Relaxed structures from a DFT study of Cu substituting for Ni at the Σ11 (113)[1-10] symmetric tilt grain boundary in fluorite NiSi2

They can include metastable forms and reference structures, such as a clean host or a free molecule. Learned potentials proposed many of the starting structures, and made any amorphous part.

A periodic cell (CuNi31Si64), relaxed in r2SCAN:
96
Lattice="10.7722 0 0 0 10.7722 0 0 0 10.7722" pbc="T T T"
Si 1.338 1.348 1.345
Si 9.431 1.35 1.346
Si 1.342 4.045 1.347
Si 4.036 4.046 1.345
Si 6.733 4.049 1.346
Si 9.428 4.043 1.346
Si 1.341 6.728 1.346
Si 4.037 6.727 1.346
Si 6.732 6.725 1.345
Si 9.428 6.731 1.347
Si 1.338 9.425 1.346
Si 9.431 9.424 1.345
Si 4.011 1.376 1.37
Si 6.758 1.373 1.37
Si 4.011 9.397 1.37
Si 6.758 9.4 1.371
Ni 2.684 0.001 2.698
Ni 8.086 0.001 2.699
Ni 5.385 2.703 2.699
Ni 10.771 2.696 2.693
Ni 2.689 5.387 2.694
Ni 8.081 5.387 2.694
Ni 5.385 8.071 2.699
Ni 10.771 8.077 2.694
Si 1.342 1.35 4.04
Si 4.037 1.347 4.043
Si 6.732 1.35 4.044
Si 9.427 1.348 4.04
Si 1.344 4.04 4.038
Si 4.036 4.045 4.041
Si 6.733 4.042 4.04
Si 9.425 4.042 4.039
Si 1.345 6.734 4.038
Si 4.036 6.728 4.04
Si 6.733 6.731 4.041
Si 9.425 6.731 4.038
Si 1.342 9.424 4.04
Si 4.037 9.426 4.044
Si 6.732 9.424 4.044
Si 9.428 9.426 4.041
Ni 5.385 0 5.384
Ni 10.771 0 5.384
Ni 2.689 2.696 5.383
Ni 8.08 2.696 5.384
Ni 5.385 5.387 5.384
Ni 10.771 5.387 5.384
Ni 2.689 8.077 5.384
Ni 8.08 8.077 5.384
Si 1.342 1.348 6.727
Si 4.037 1.35 6.724
Si 6.732 1.347 6.723
Si 9.427 1.35 6.727
Si 1.344 4.042 6.729
Si 4.036 4.042 6.726
Si 6.733 4.045 6.727
Si 9.425 4.04 6.729
Si 1.344 6.731 6.729
Si 4.037 6.731 6.727
Si 6.733 6.728 6.727
Si 9.425 6.734 6.73
Si 1.342 9.425 6.727
Si 4.037 9.424 6.723
Si 6.732 9.426 6.724
Si 9.428 9.424 6.727
Ni 2.683 0 8.069
Ni 8.086 0 8.069
Ni 5.385 2.703 8.068
Ni 10.771 2.696 8.074
Ni 2.689 5.387 8.073
Ni 8.08 5.387 8.074
Ni 5.385 8.07 8.069
Ni 10.771 8.077 8.074
Si 1.338 1.35 9.422
Si 9.431 1.348 9.422
Si 4.011 1.373 9.397
Si 6.758 1.376 9.397
Si 1.341 4.043 9.421
Si 4.037 4.048 9.422
Si 6.732 4.046 9.421
Si 9.428 4.045 9.421
Si 1.342 6.73 9.421
Si 4.037 6.724 9.421
Si 6.733 6.727 9.422
Si 9.428 6.728 9.421
Si 1.338 9.423 9.422
Si 4.012 9.4 9.398
Si 6.758 9.397 9.397
Si 9.431 9.426 9.422
Cu 5.385 0 10.77
Ni 10.771 0 10.77
Ni 2.682 2.703 10.769
Ni 8.086 2.703 10.77
Ni 5.385 5.387 10.77
Ni 10.771 5.387 10.77
Ni 2.683 8.07 10.77
Ni 8.087 8.07 10.77

A periodic cell (CuNi41Si84), relaxed in r2SCAN with the first 21 atoms held:
126
Lattice="5.7128 -6.3158 0 5.7128 6.3158 0 0 0 23.3645" pbc="T T T"
Si 3.197 -3.366 0
Si 7.006 -3.366 0
Si 5.135 -1.866 0
Si 8.944 -1.866 0
Ni 1.745 0.496 0
Ni 5.553 0.496 0
Ni 9.362 0.496 0
Si 5.102 2.95 0
Si 7.039 4.45 0
Si 3.672 -0.09 1.33
Si 7.48 -0.09 1.33
Si 11.289 -0.09 1.33
Ni 3.865 -2.356 1.942
Ni 7.674 -2.356 1.942
Ni 5.769 3.96 1.942
Ni 3.865 -2.356 21.422
Ni 7.674 -2.356 21.422
Ni 5.769 3.96 21.422
Si 3.672 -0.09 22.034
Si 7.48 -0.09 22.034
Si 11.289 -0.09 22.034
Si 1.86 1.624 2.087
Si 5.671 1.624 2.087
Si 9.478 1.624 2.087
Si 5.741 -2.878 3.061
Si 3.837 3.438 3.057
Si 7.646 3.438 3.06
Ni 5.687 -5.232 3.346
Ni 3.784 1.084 3.343
Ni 7.594 1.084 3.347
Si 3.809 -1.185 3.862
Si 7.617 -1.184 3.859
Si 5.713 5.132 3.859
Si 1.886 0.535 4.562
Si 5.695 0.535 4.563
Si 9.503 0.537 4.569
Ni 1.91 -1.715 5.141
Ni 5.72 -1.715 5.144
Ni 9.528 -1.716 5.141
Si 5.691 -4.026 5.344
Si 3.789 2.289 5.336
Si 7.6 2.291 5.345
Si 3.814 -2.28 6.333
Si 7.625 -2.281 6.325
Si 5.718 4.035 6.323
Ni 1.883 1.718 6.529
Ni 5.696 1.72 6.529
Ni 9.501 1.726 6.537
Si 1.901 -0.535 7.111
Si 5.726 -0.533 7.113
Si 9.526 -0.526 7.102
Si 5.691 -5.127 7.814
Si 3.796 1.183 7.782
Si 7.608 1.189 7.817
Ni 3.819 -1.067 8.336
Ni 7.644 -1.08 8.344
Ni 5.715 5.237 8.339
Si 3.759 -3.429 8.623
Si 7.536 -3.427 8.585
Si 5.686 2.888 8.592
Si 1.932 -1.608 9.601
Si 5.744 -1.61 9.594
Si 9.563 -1.569 9.626
Ni 5.64 -3.95 9.738
Ni 7.532 2.371 9.739
Cu 3.716 2.325 9.78
Si 3.92 0.026 10.398
Si 0.123 0.103 10.359
Si 7.733 0.108 10.363
Si 4.388 -4.434 11.692
Si 6.319 -2.926 11.673
Ni 2.043 -0.49 11.708
Ni 5.856 -0.48 11.696
Ni 9.663 -0.477 11.709
Si 6.276 1.887 11.689
Si 4.395 3.396 11.724
Si 8.226 3.369 11.685
Si 2.433 1.86 11.846
Si 0.121 0.093 13.028
Si 3.943 0.091 13.043
Si 7.737 0.103 13.026
Ni 5.668 -3.954 13.624
Ni 7.553 2.365 13.629
Ni 3.76 2.369 13.666
Si 1.936 -1.622 13.789
Si 5.752 -1.621 13.783
Si 9.555 -1.604 13.806
Si 3.782 -3.433 14.743
Si 7.587 -3.425 14.762
Si 5.692 2.893 14.764
Ni 3.826 -1.084 15.043
Ni 7.63 -1.076 15.043
Ni 5.732 5.245 15.049
Si 5.712 -5.121 15.553
Si 3.811 1.184 15.573
Si 7.611 1.193 15.552
Si 1.917 -0.527 16.264
Si 5.723 -0.528 16.265
Si 9.531 -0.526 16.264
Ni 1.894 1.724 16.833
Ni 5.706 1.723 16.838
Ni 9.511 1.724 16.825
Si 3.82 -2.286 17.043
Si 7.628 -2.282 17.047
Si 5.725 4.033 17.048
Si 5.701 -4.022 18.017
Si 3.799 2.294 18.021
Si 7.61 2.294 18.019
Ni 1.917 -1.713 18.229
Ni 5.724 -1.714 18.229
Ni 9.533 -1.712 18.228
Si 1.892 0.537 18.801
Si 5.702 0.536 18.803
Si 9.51 0.539 18.797
Si 3.813 -1.181 19.506
Si 7.621 -1.181 19.506
Si 5.718 5.135 19.506
Ni 5.693 -5.229 20.017
Ni 3.79 1.087 20.019
Ni 7.601 1.087 20.018
Si 5.742 -2.878 20.307
Si 3.838 3.439 20.306
Si 7.647 3.438 20.306
Si 1.865 1.626 21.276
Si 5.675 1.626 21.276
Si 9.483 1.626 21.277

A periodic cell (CuNi41Si84), relaxed in r2SCAN with the first 21 atoms held:
126
Lattice="5.7128 -6.3158 0 5.7128 6.3158 0 0 0 23.3645" pbc="T T T"
Si 3.197 -3.366 0
Si 7.006 -3.366 0
Si 5.135 -1.866 0
Si 8.944 -1.866 0
Ni 1.745 0.496 0
Ni 5.553 0.496 0
Ni 9.362 0.496 0
Si 5.102 2.95 0
Si 7.039 4.45 0
Si 3.672 -0.09 1.33
Si 7.48 -0.09 1.33
Si 11.289 -0.09 1.33
Ni 3.865 -2.356 1.942
Ni 7.674 -2.356 1.942
Ni 5.769 3.96 1.942
Ni 3.865 -2.356 21.422
Ni 7.674 -2.356 21.422
Ni 5.769 3.96 21.422
Si 3.672 -0.09 22.034
Si 7.48 -0.09 22.034
Si 11.289 -0.09 22.034
Si 1.863 1.624 2.088
Si 5.671 1.624 2.088
Si 9.48 1.624 2.088
Si 5.742 -2.878 3.057
Si 3.838 3.438 3.059
Si 7.646 3.439 3.06
Ni 5.691 -5.231 3.347
Ni 3.787 1.085 3.348
Ni 7.595 1.085 3.347
Si 3.809 -1.184 3.861
Si 7.62 -1.184 3.86
Si 5.715 5.132 3.86
Si 1.889 0.537 4.566
Si 5.698 0.538 4.567
Si 9.506 0.537 4.567
Ni 1.911 -1.714 5.143
Ni 5.72 -1.715 5.136
Ni 9.531 -1.715 5.14
Si 5.698 -4.023 5.345
Si 3.794 2.291 5.347
Si 7.602 2.292 5.345
Si 3.818 -2.282 6.327
Si 7.625 -2.286 6.32
Si 5.721 4.035 6.332
Ni 1.888 1.722 6.532
Ni 5.699 1.725 6.536
Ni 9.507 1.725 6.533
Si 1.911 -0.528 7.109
Si 5.717 -0.529 7.1
Si 9.531 -0.527 7.103
Si 5.703 -5.119 7.811
Si 3.799 1.191 7.81
Si 7.61 1.194 7.808
Ni 3.824 -1.075 8.328
Ni 7.627 -1.08 8.315
Ni 5.727 5.244 8.339
Si 3.778 -3.43 8.615
Si 7.585 -3.434 8.611
Si 5.682 2.882 8.617
Si 1.944 -1.619 9.589
Si 5.742 -1.618 9.583
Si 9.552 -1.642 9.565
Ni 5.659 -3.943 9.736
Ni 3.746 2.353 9.733
Ni 7.564 2.365 9.734
Si 0.168 0.124 10.337
Si 7.694 0.101 10.31
Si 3.938 0.089 10.353
Si 4.417 -4.375 11.684
Si 6.357 -2.919 11.682
Ni 2.051 -0.481 11.684
Ni 5.867 -0.506 11.684
Cu 9.634 -0.462 11.684
Si 6.332 1.85 11.684
Si 2.492 1.873 11.684
Si 4.466 3.305 11.682
Si 8.237 3.389 11.682
Si 0.168 0.124 13.03
Si 3.938 0.089 13.015
Si 7.693 0.1 13.059
Ni 5.662 -3.945 13.63
Ni 3.749 2.351 13.633
Ni 7.566 2.363 13.632
Si 1.943 -1.622 13.778
Si 5.741 -1.621 13.784
Si 9.551 -1.644 13.801
Si 5.685 2.881 14.748
Si 3.781 -3.43 14.751
Si 7.587 -3.435 14.755
Ni 3.823 -1.078 15.038
Ni 5.726 5.241 15.026
Ni 7.626 -1.083 15.051
Si 5.705 -5.122 15.555
Si 3.8 1.188 15.556
Si 7.611 1.191 15.558
Si 1.91 -0.528 16.256
Si 5.716 -0.529 16.265
Si 9.531 -0.528 16.262
Ni 1.888 1.721 16.833
Ni 5.699 1.723 16.829
Ni 9.508 1.724 16.832
Si 3.818 -2.284 17.04
Si 7.625 -2.288 17.047
Si 5.721 4.032 17.034
Si 5.698 -4.023 18.019
Si 3.794 2.291 18.017
Si 7.603 2.293 18.018
Ni 1.912 -1.714 18.222
Ni 5.721 -1.715 18.23
Ni 9.532 -1.715 18.225
Si 1.89 0.536 18.799
Si 5.699 0.537 18.798
Si 9.507 0.536 18.799
Si 3.808 -1.182 19.504
Si 7.62 -1.182 19.504
Si 5.715 5.133 19.504
Ni 5.692 -5.23 20.019
Ni 3.788 1.086 20.018
Ni 7.597 1.086 20.018
Si 5.742 -2.879 20.306
Si 3.838 3.438 20.305
Si 7.645 3.438 20.303
Si 1.864 1.626 21.276
Si 5.672 1.625 21.276
Si 9.481 1.626 21.276

A periodic cell (CuNi41Si84), relaxed in r2SCAN with the first 21 atoms held:
126
Lattice="5.7128 -6.3158 0 5.7128 6.3158 0 0 0 23.3645" pbc="T T T"
Si 3.197 -3.366 0
Si 7.006 -3.366 0
Si 5.135 -1.866 0
Si 8.944 -1.866 0
Ni 1.745 0.496 0
Ni 5.553 0.496 0
Ni 9.362 0.496 0
Si 5.102 2.95 0
Si 7.039 4.45 0
Si 3.672 -0.09 1.33
Si 7.48 -0.09 1.33
Si 11.289 -0.09 1.33
Ni 3.865 -2.356 1.942
Ni 7.674 -2.356 1.942
Ni 5.769 3.96 1.942
Ni 3.865 -2.356 21.422
Ni 7.674 -2.356 21.422
Ni 5.769 3.96 21.422
Si 3.672 -0.09 22.034
Si 7.48 -0.09 22.034
Si 11.289 -0.09 22.034
Si 1.862 1.623 2.087
Si 5.671 1.624 2.086
Si 9.479 1.623 2.086
Si 5.742 -2.877 3.061
Si 3.836 3.438 3.06
Si 7.646 3.438 3.057
Ni 5.688 -5.232 3.347
Ni 3.786 1.083 3.346
Ni 7.593 1.084 3.345
Si 3.81 -1.186 3.862
Si 7.618 -1.182 3.856
Si 5.713 5.129 3.862
Si 1.888 0.528 4.561
Si 5.696 0.538 4.564
Si 9.503 0.538 4.564
Ni 1.911 -1.72 5.141
Ni 9.524 -1.714 5.149
Ni 5.724 -1.715 5.152
Si 5.693 -4.03 5.345
Si 3.788 2.286 5.342
Si 7.598 2.291 5.34
Si 3.81 -2.282 6.335
Si 7.624 -2.323 6.309
Si 5.723 4.036 6.334
Ni 1.885 1.7 6.528
Ni 5.689 1.733 6.53
Ni 9.503 1.727 6.535
Si 1.909 -0.539 7.111
Si 5.682 -0.507 7.095
Si 9.559 -0.516 7.096
Si 5.699 -5.121 7.82
Si 3.795 1.201 7.823
Si 7.598 1.233 7.796
Ni 3.816 -1.066 8.341
Cu 7.627 -1.083 8.35
Ni 5.729 5.247 8.343
Si 7.576 -3.485 8.607
Si 3.773 -3.423 8.625
Si 5.676 2.89 8.624
Si 1.937 -1.62 9.604
Si 5.7 -1.618 9.633
Si 9.601 -1.604 9.645
Ni 5.65 -3.945 9.744
Ni 3.74 2.384 9.744
Ni 7.554 2.35 9.741
Si 0.142 0.106 10.368
Si 3.932 0.113 10.364
Si 7.767 0.106 10.415
Si 4.4 -4.436 11.701
Si 6.338 -2.947 11.696
Ni 2.061 -0.487 11.691
Ni 5.867 -0.484 11.698
Ni 9.689 -0.477 11.716
Si 2.493 1.877 11.703
Si 6.299 1.879 11.707
Si 4.437 3.368 11.701
Si 8.24 3.37 11.686
Si 0.143 0.1 13.033
Si 3.94 0.097 13.026
Si 7.75 0.103 13.039
Ni 5.66 -3.952 13.639
Ni 3.754 2.362 13.639
Ni 7.565 2.368 13.638
Si 1.944 -1.617 13.783
Si 5.753 -1.618 13.784
Si 9.561 -1.62 13.791
Si 3.782 -3.428 14.755
Si 7.59 -3.427 14.755
Si 5.686 2.887 14.756
Ni 3.828 -1.077 15.041
Ni 7.636 -1.076 15.043
Ni 5.734 5.238 15.045
Si 5.71 -5.125 15.557
Si 3.807 1.19 15.557
Si 7.614 1.194 15.558
Si 1.918 -0.528 16.261
Si 5.725 -0.527 16.261
Si 9.535 -0.527 16.261
Ni 1.894 1.723 16.832
Ni 5.703 1.723 16.834
Ni 9.511 1.723 16.834
Si 3.821 -2.284 17.042
Si 7.63 -2.284 17.043
Si 5.726 4.032 17.044
Si 5.702 -4.023 18.018
Si 3.798 2.294 18.018
Si 7.607 2.293 18.019
Ni 1.918 -1.714 18.228
Ni 5.725 -1.714 18.227
Ni 9.534 -1.713 18.227
Si 1.893 0.537 18.8
Si 5.701 0.537 18.8
Si 9.51 0.537 18.8
Si 3.814 -1.182 19.505
Si 7.622 -1.182 19.504
Si 5.718 5.134 19.504
Ni 5.694 -5.229 20.019
Ni 3.79 1.087 20.019
Ni 7.598 1.086 20.019
Si 5.743 -2.878 20.305
Si 3.838 3.438 20.305
Si 7.647 3.438 20.306
Si 1.866 1.626 21.276
Si 5.674 1.626 21.276
Si 9.483 1.626 21.276

A periodic cell (CuNi41Si84), relaxed in r2SCAN with the first 21 atoms held:
126
Lattice="5.7128 -6.3158 0 5.7128 6.3158 0 0 0 23.3645" pbc="T T T"
Si 3.197 -3.366 0
Si 7.006 -3.366 0
Si 5.135 -1.866 0
Si 8.944 -1.866 0
Ni 1.745 0.496 0
Ni 5.553 0.496 0
Ni 9.362 0.496 0
Si 5.102 2.95 0
Si 7.039 4.45 0
Si 3.672 -0.09 1.33
Si 7.48 -0.09 1.33
Si 11.289 -0.09 1.33
Ni 3.865 -2.356 1.942
Ni 7.674 -2.356 1.942
Ni 5.769 3.96 1.942
Ni 3.865 -2.356 21.422
Ni 7.674 -2.356 21.422
Ni 5.769 3.96 21.422
Si 3.672 -0.09 22.034
Si 7.48 -0.09 22.034
Si 11.289 -0.09 22.034
Si 1.857 1.624 2.084
Si 5.671 1.625 2.084
Si 9.48 1.623 2.086
Si 5.743 -2.875 3.058
Si 3.84 3.439 3.064
Si 7.647 3.445 3.063
Ni 3.781 1.088 3.33
Ni 7.596 1.089 3.344
Ni 5.69 -5.228 3.35
Si 7.617 -1.175 3.85
Si 3.806 -1.178 3.859
Si 5.713 5.136 3.857
Si 1.896 0.546 4.568
Si 5.69 0.542 4.555
Si 9.505 0.55 4.571
Ni 1.903 -1.702 5.137
Ni 5.718 -1.709 5.134
Ni 9.532 -1.705 5.135
Si 5.699 -4.018 5.34
Si 3.805 2.28 5.341
Si 7.602 2.304 5.338
Si 7.627 -2.258 6.291
Si 3.809 -2.24 6.336
Si 5.723 4.025 6.331
Ni 1.897 1.731 6.536
Ni 5.715 1.706 6.516
Ni 9.503 1.762 6.533
Si 1.902 -0.524 7.111
Si 5.736 -0.527 7.106
Si 9.534 -0.5 7.088
Si 5.679 -5.127 7.78
Si 7.609 1.182 7.801
Si 3.784 1.321 8.011
Ni 3.822 -1.014 8.347
Ni 5.691 5.235 8.344
Ni 7.702 -1.104 8.362
Si 7.581 -3.385 8.514
Si 3.75 -3.409 8.619
Si 5.565 2.882 8.614
Si 5.741 -1.574 9.543
Si 1.909 -1.6 9.578
Ni 5.675 -3.937 9.71
Si 9.586 -1.606 9.729
Ni 7.48 2.393 9.695
Si 5.772 -6.213 10.344
Si 7.713 0.141 10.338
Si 3.889 0.01 10.419
Cu 2.304 1.777 10.42
Si 4.075 2.995 11.48
Si 4.279 -4.342 11.645
Si 6.216 -2.857 11.64
Si 6.189 1.844 11.592
Ni 1.979 -0.49 11.733
Ni 5.825 -0.505 11.678
Ni 9.574 -0.3 11.711
Si 8.105 3.413 11.661
Si 1.959 1.719 12.622
Si 5.727 -6.283 13.018
Si 7.684 0.126 13.023
Si 3.923 0.07 13.057
Ni 5.685 -3.972 13.603
Ni 7.489 2.376 13.595
Si 9.532 -1.611 13.724
Ni 3.764 2.388 13.709
Si 1.901 -1.635 13.811
Si 5.729 -1.604 13.795
Si 3.751 -3.448 14.718
Si 7.579 -3.377 14.825
Si 5.678 2.918 14.778
Ni 7.611 -1.071 15.036
Ni 3.81 -1.103 15.052
Ni 5.71 5.261 15.05
Si 7.586 1.2 15.53
Si 5.679 -5.121 15.575
Si 3.82 1.169 15.608
Si 9.509 -0.53 16.25
Si 1.901 -0.525 16.269
Si 5.712 -0.529 16.279
Ni 1.881 1.737 16.821
Ni 5.705 1.725 16.847
Ni 9.487 1.727 16.808
Si 3.806 -2.29 17.048
Si 7.619 -2.258 17.076
Si 5.714 4.04 17.051
Si 5.681 -4.023 18.016
Si 3.791 2.297 18.025
Si 7.602 2.3 18.023
Ni 1.905 -1.706 18.23
Ni 5.711 -1.716 18.238
Ni 9.526 -1.706 18.229
Si 1.884 0.543 18.799
Si 5.698 0.536 18.81
Si 9.502 0.543 18.788
Si 3.803 -1.18 19.509
Si 7.615 -1.177 19.516
Si 5.709 5.137 19.51
Ni 5.685 -5.225 20.011
Ni 3.783 1.089 20.018
Ni 7.599 1.089 20.019
Si 5.739 -2.878 20.313
Si 3.836 3.442 20.309
Si 7.645 3.442 20.307
Si 1.857 1.625 21.277
Si 5.671 1.626 21.277
Si 9.48 1.626 21.279

A slab (CuNi41Si84), relaxed in r2SCAN with the first 21 atoms held:
126
Lattice="5.7128 -6.3158 0 5.7128 6.3158 0 0 0 35.05" pbc="T T F"
Ni 3.911 -2.376 16.39
Ni 7.72 -2.376 16.39
Ni 5.816 3.94 16.39
Si 3.719 -0.104 16.989
Si 7.528 -0.104 16.989
Si 5.624 6.212 16.989
Si 3.239 -3.394 18.323
Si 7.047 -3.394 18.323
Si 5.179 -1.893 18.329
Si 8.988 -1.893 18.329
Ni 1.791 0.472 18.328
Ni 5.599 0.472 18.328
Ni 9.408 0.472 18.328
Si 5.143 2.922 18.323
Si 7.084 4.423 18.329
Si 3.718 -0.099 19.673
Si 7.527 -0.099 19.673
Si 5.623 6.217 19.673
Ni 3.9 -2.373 20.252
Ni 7.709 -2.373 20.252
Ni 5.804 3.943 20.252
Si 5.752 -2.815 6.497
Si 3.848 3.501 6.497
Si 7.657 3.501 6.497
Ni 1.944 -0.482 6.909
Ni 5.752 -0.482 6.909
Ni 9.561 -0.482 6.909
Si 1.938 1.875 7.085
Si 5.747 1.875 7.085
Si 9.555 1.875 7.085
Si 5.753 -6.23 7.94
Si 3.849 0.086 7.94
Si 7.657 0.086 7.94
Ni 5.747 -3.958 8.576
Ni 3.843 2.358 8.577
Ni 7.652 2.358 8.576
Si 1.941 -1.66 8.811
Si 5.75 -1.66 8.811
Si 9.558 -1.66 8.811
Si 3.843 -3.405 9.695
Si 7.652 -3.405 9.696
Si 5.748 2.91 9.696
Ni 3.846 -1.09 10.038
Ni 7.655 -1.09 10.038
Ni 5.751 5.226 10.038
Si 5.743 -5.143 10.489
Si 3.839 1.173 10.49
Si 7.647 1.173 10.49
Si 1.942 -0.551 11.232
Si 5.75 -0.551 11.232
Si 9.559 -0.551 11.232
Ni 1.932 1.724 11.746
Ni 5.741 1.724 11.746
Ni 9.549 1.724 11.746
Si 3.851 -2.286 12.031
Si 7.66 -2.286 12.031
Si 5.756 4.03 12.031
Si 5.741 -4.032 12.957
Si 3.837 2.284 12.958
Si 7.645 2.284 12.957
Ni 1.947 -1.725 13.213
Ni 5.755 -1.725 13.213
Ni 9.564 -1.725 13.214
Si 1.933 0.533 13.733
Si 5.741 0.533 13.734
Si 9.55 0.533 13.733
Si 3.847 -1.197 14.479
Si 7.656 -1.197 14.479
Si 5.752 5.119 14.479
Ni 5.735 -5.24 14.96
Ni 3.831 1.076 14.961
Ni 7.639 1.076 14.96
Si 5.787 -2.892 15.271
Si 3.884 3.424 15.271
Si 7.692 3.424 15.271
Si 1.906 1.607 16.232
Si 5.715 1.607 16.232
Si 9.523 1.607 16.233
Si 1.895 1.612 20.424
Si 5.704 1.612 20.423
Si 9.512 1.613 20.427
Si 5.775 -2.887 21.38
Si 3.871 3.429 21.38
Si 7.679 3.429 21.38
Ni 5.725 -5.226 21.703
Ni 3.819 1.089 21.697
Ni 7.625 1.09 21.703
Si 3.831 -1.189 22.165
Si 7.639 -1.188 22.164
Si 5.735 5.128 22.164
Si 1.923 0.547 22.938
Si 5.727 0.548 22.939
Si 9.538 0.548 22.936
Ni 1.927 -1.716 23.417
Ni 5.738 -1.715 23.417
Ni 9.545 -1.715 23.417
Si 5.726 -4.015 23.712
Si 3.82 2.298 23.704
Si 7.627 2.3 23.712
Si 3.833 -2.262 24.615
Si 7.642 -2.264 24.615
Si 5.737 4.052 24.615
Ni 1.919 1.758 24.924
Ni 5.722 1.758 24.925
Ni 9.533 1.761 24.916
Si 1.918 -0.533 25.398
Si 5.745 -0.533 25.399
Si 9.544 -0.529 25.395
Si 5.721 -5.114 26.18
Si 3.822 1.212 26.183
Si 7.638 1.201 26.181
Ni 7.648 -1.073 26.541
Ni 3.831 -1.047 26.527
Ni 5.727 5.243 26.541
Si 7.614 -3.355 27.031
Si 3.829 -3.349 27.032
Si 5.758 2.961 27.03
Si 1.924 -1.551 27.989
Si 5.729 -1.551 27.989
Si 9.539 -1.502 28.017
Ni 5.725 -3.909 28.068
Ni 7.645 2.406 28.069
Cu 3.829 2.408 28.221
Si 5.747 -6.192 28.568
Si 3.83 0.039 28.588
Si 7.627 0.122 28.569

A slab (CuNi41Si84), relaxed in r2SCAN with the first 21 atoms held:
126
Lattice="5.7128 -6.3158 0 5.7128 6.3158 0 0 0 35.05" pbc="T T F"
Ni 3.911 -2.376 16.39
Ni 7.72 -2.376 16.39
Ni 5.816 3.94 16.39
Si 3.719 -0.104 16.989
Si 7.528 -0.104 16.989
Si 5.624 6.212 16.989
Si 3.239 -3.394 18.323
Si 7.047 -3.394 18.323
Si 5.179 -1.893 18.329
Si 8.988 -1.893 18.329
Ni 1.791 0.472 18.328
Ni 5.599 0.472 18.328
Ni 9.408 0.472 18.328
Si 5.143 2.922 18.323
Si 7.084 4.423 18.329
Si 3.718 -0.099 19.673
Si 7.527 -0.099 19.673
Si 5.623 6.217 19.673
Ni 3.9 -2.373 20.252
Ni 7.709 -2.373 20.252
Ni 5.804 3.943 20.252
Si 5.76 -2.802 6.492
Si 3.842 3.433 6.475
Si 7.638 3.513 6.491
Cu 9.557 -0.489 6.769
Ni 1.944 -0.484 6.916
Ni 5.745 -0.484 6.916
Si 1.933 1.869 7.078
Si 5.743 1.868 7.078
Si 9.55 1.914 7.06
Si 3.845 0.087 7.949
Si 5.77 -6.223 7.951
Si 7.633 0.093 7.95
Ni 5.735 -3.964 8.566
Ni 3.84 2.369 8.574
Ni 7.657 2.352 8.566
Si 1.945 -1.668 8.817
Si 5.74 -1.667 8.817
Si 9.555 -1.666 8.816
Si 3.84 -3.4 9.702
Si 7.641 -3.407 9.696
Si 5.752 2.909 9.696
Ni 3.843 -1.085 10.042
Ni 7.656 -1.089 10.03
Ni 5.743 5.227 10.029
Si 5.74 -5.141 10.492
Si 3.837 1.177 10.49
Si 7.647 1.175 10.492
Si 1.936 -0.548 11.232
Si 5.75 -0.548 11.232
Si 9.556 -0.55 11.239
Ni 1.929 1.727 11.742
Ni 5.741 1.727 11.742
Ni 9.547 1.728 11.745
Si 3.849 -2.283 12.036
Si 7.66 -2.284 12.032
Si 5.751 4.032 12.032
Si 5.739 -4.028 12.959
Si 3.835 2.285 12.957
Si 7.643 2.287 12.959
Ni 1.942 -1.721 13.21
Ni 5.756 -1.721 13.21
Ni 9.562 -1.723 13.214
Si 1.932 0.536 13.734
Si 5.741 0.536 13.734
Si 9.55 0.535 13.735
Si 3.846 -1.196 14.479
Si 7.655 -1.196 14.481
Si 5.75 5.12 14.482
Ni 5.734 -5.237 14.959
Ni 3.83 1.078 14.959
Ni 7.639 1.079 14.959
Si 5.788 -2.89 15.271
Si 3.883 3.425 15.272
Si 7.691 3.426 15.271
Si 1.905 1.607 16.233
Si 5.714 1.607 16.234
Si 9.523 1.608 16.234
Si 1.895 1.614 20.426
Si 5.704 1.614 20.426
Si 9.512 1.614 20.426
Si 5.775 -2.887 21.382
Si 3.871 3.428 21.382
Si 7.679 3.428 21.381
Ni 5.723 -5.226 21.698
Ni 3.819 1.09 21.698
Ni 7.627 1.09 21.698
Si 3.832 -1.188 22.164
Si 7.641 -1.187 22.164
Si 5.736 5.128 22.164
Si 1.921 0.549 22.939
Si 5.729 0.549 22.939
Si 9.538 0.549 22.939
Ni 1.93 -1.715 23.413
Ni 5.738 -1.715 23.413
Ni 9.547 -1.715 23.413
Si 5.726 -4.015 23.711
Si 3.822 2.301 23.711
Si 7.63 2.301 23.711
Si 3.834 -2.264 24.616
Si 7.642 -2.264 24.616
Si 5.738 4.052 24.616
Ni 1.918 1.76 24.918
Ni 5.726 1.76 24.918
Ni 9.535 1.76 24.918
Si 1.929 -0.528 25.398
Si 5.738 -0.528 25.398
Si 9.547 -0.528 25.398
Si 5.728 -5.103 26.184
Si 3.824 1.213 26.184
Si 7.632 1.213 26.184
Ni 3.833 -1.061 26.527
Ni 7.642 -1.061 26.527
Ni 5.738 5.255 26.527
Si 3.831 -3.352 27.044
Si 7.64 -3.352 27.044
Si 5.736 2.964 27.044
Si 1.925 -1.542 27.977
Si 5.733 -1.543 27.977
Si 9.542 -1.542 27.977
Ni 5.735 -3.906 28.074
Ni 3.831 2.41 28.074
Ni 7.639 2.41 28.074
Si 5.739 -6.201 28.562
Si 3.835 0.115 28.562
Si 7.644 0.115 28.562
